Relaxed structures: Fm-3m Au(111) on I4/mmm Ba2HfS4(001)

10 cells of Au(111) on 3 of Ba2HfS4(001), with [1-21] along [010]; the film is strained by +1.6% and −2.3% in the plane and +0.5% along its normal. The learned potential PET-MAD placed the film on the substrate, for up to three pairs of terminations. DFT then relaxed up to 6 Å on each side of the interface, with the rest of the substrate held and the rest of the film rigid, and the same atoms of each slab alone.

The interface (Au50Ba18Hf9S36), relaxed in r2SCAN+rVV10:
113
Lattice="4.9221 0 0 0 14.7663 0 0 0 48" pbc="T T F"
S 4.919 4.919 7.452
S 4.919 9.841 7.452
S 4.919 14.763 7.452
Ba 2.464 2.459 7.871
Ba 2.464 7.381 7.871
Ba 2.464 12.303 7.871
S 0.004 2.459 10.012
Hf 0.001 4.92 9.971
S 2.462 4.919 10.011
S 0.004 7.381 10.012
Hf 0.001 9.842 9.971
S 2.462 9.841 10.011
S 0.004 12.303 10.012
Hf 0.001 14.764 9.971
S 2.462 14.764 10.011
Ba 2.461 2.461 12.246
Ba 2.461 7.383 12.246
Ba 2.461 12.305 12.246
S 0 0 12.564
S 0 4.922 12.564
S 0 9.844 12.564
S 2.461 2.461 15.32
S 2.461 7.383 15.32
S 2.461 12.305 15.32
Ba 0 0 15.639
Ba 0 4.922 15.639
Ba 0 9.844 15.639
S 2.461 0 17.877
S 0 2.461 17.877
Hf 2.461 2.461 17.877
S 2.461 4.922 17.877
S 0 7.383 17.877
Hf 2.461 7.383 17.877
S 2.461 9.844 17.877
S 0 12.305 17.877
Hf 2.461 12.305 17.877
Ba 0 0 20.114
Ba 0 4.922 20.114
Ba 0 9.844 20.114
S 2.461 2.461 20.433
S 2.461 7.383 20.433
S 2.461 12.305 20.433
S 0 0 23.189
S 0 4.922 23.189
S 0 9.844 23.189
Ba 2.461 2.461 23.507
Ba 2.461 7.383 23.507
Ba 2.461 12.305 23.507
S 2.465 -0.001 25.734
S 0.004 2.454 25.748
Hf 0.006 4.921 25.746
S 2.466 4.92 25.727
S 0.004 7.386 25.744
Hf 0.005 9.845 25.74
S 2.466 9.844 25.733
S 0.004 12.304 25.73
Hf 0.005 14.762 25.741
Ba 2.465 2.449 27.983
Ba 2.466 7.39 27.986
Ba 2.468 12.306 27.956
S 0.009 4.924 28.271
S 0.005 9.846 28.293
S 0.004 14.75 28.299
Au 0.106 4.837 30.847
Au 0.088 10.761 30.79
Au 0.089 13.69 30.796
Au 2.558 0.42 31.044
Au 0.115 1.907 30.994
Au 0.116 7.777 31.009
Au 2.571 3.347 31.109
Au 2.571 6.332 31.101
Au 2.559 9.257 31.052
Au 2.539 12.226 31.118
Au 4.367 12.221 33.312
Au 4.319 0.377 33.39
Au 4.33 3.378 33.399
Au 1.835 4.839 33.431
Au 4.326 6.296 33.403
Au 4.321 9.303 33.392
Au 1.85 10.739 33.433
Au 1.85 13.707 33.435
Au 1.845 1.864 33.451
Au 1.845 7.81 33.453
Au 1.071 0.407 35.783
Au 3.532 1.884 35.783
Au 1.071 3.361 35.783
Au 3.532 4.837 35.783
Au 1.071 6.314 35.783
Au 3.532 7.79 35.783
Au 1.071 9.267 35.783
Au 3.532 10.744 35.783
Au 1.071 12.22 35.783
Au 3.532 13.697 35.783
Au 2.722 0.402 38.165
Au 0.261 1.879 38.165
Au 2.722 3.356 38.165
Au 0.261 4.832 38.165
Au 2.722 6.309 38.165
Au 0.261 7.785 38.165
Au 2.722 9.262 38.165
Au 0.261 10.739 38.165
Au 2.722 12.215 38.165
Au 0.261 13.692 38.165
Au 4.372 0.403 40.607
Au 1.911 1.88 40.607
Au 4.372 3.356 40.607
Au 1.911 4.833 40.607
Au 4.372 6.31 40.607
Au 1.911 7.786 40.607
Au 4.372 9.263 40.607
Au 1.911 10.74 40.607
Au 4.372 12.216 40.607
Au 1.911 13.693 40.607

The strained slab of Fm-3m Au(111) alone (Au50), relaxed in r2SCAN+rVV10:
50
Lattice="4.9221 0 0 0 14.7663 0 0 0 23.04" pbc="T T F"
Au 2.63 3.355 6.75
Au 0.169 4.832 6.749
Au 2.63 6.308 6.749
Au 0.169 7.785 6.749
Au 2.629 9.26 6.749
Au 2.629 0.401 6.75
Au 0.169 1.879 6.751
Au 0.168 10.737 6.75
Au 2.63 12.214 6.751
Au 0.168 13.69 6.751
Au 4.316 0.4 9.16
Au 1.856 1.876 9.161
Au 4.317 3.353 9.161
Au 1.855 4.829 9.16
Au 4.316 6.306 9.16
Au 1.855 7.782 9.161
Au 4.315 9.258 9.161
Au 1.854 10.735 9.161
Au 4.315 12.212 9.161
Au 1.855 13.689 9.161
Au 1.067 0.397 11.526
Au 3.528 1.874 11.526
Au 1.067 3.35 11.526
Au 3.528 4.827 11.526
Au 1.067 6.304 11.526
Au 3.528 7.78 11.526
Au 1.067 9.257 11.526
Au 3.528 10.734 11.526
Au 1.067 12.21 11.526
Au 3.528 13.687 11.526
Au 2.718 0.392 13.909
Au 0.257 1.869 13.909
Au 2.718 3.345 13.909
Au 0.257 4.822 13.909
Au 2.718 6.299 13.909
Au 0.257 7.775 13.909
Au 2.718 9.252 13.909
Au 0.257 10.729 13.909
Au 2.718 12.205 13.909
Au 0.257 13.682 13.909
Au 4.368 0.393 16.351
Au 1.907 1.87 16.351
Au 4.368 3.346 16.351
Au 1.907 4.823 16.351
Au 4.368 6.3 16.351
Au 1.907 7.776 16.351
Au 4.368 9.253 16.351
Au 1.907 10.729 16.351
Au 4.368 12.206 16.351
Au 1.907 13.683 16.351
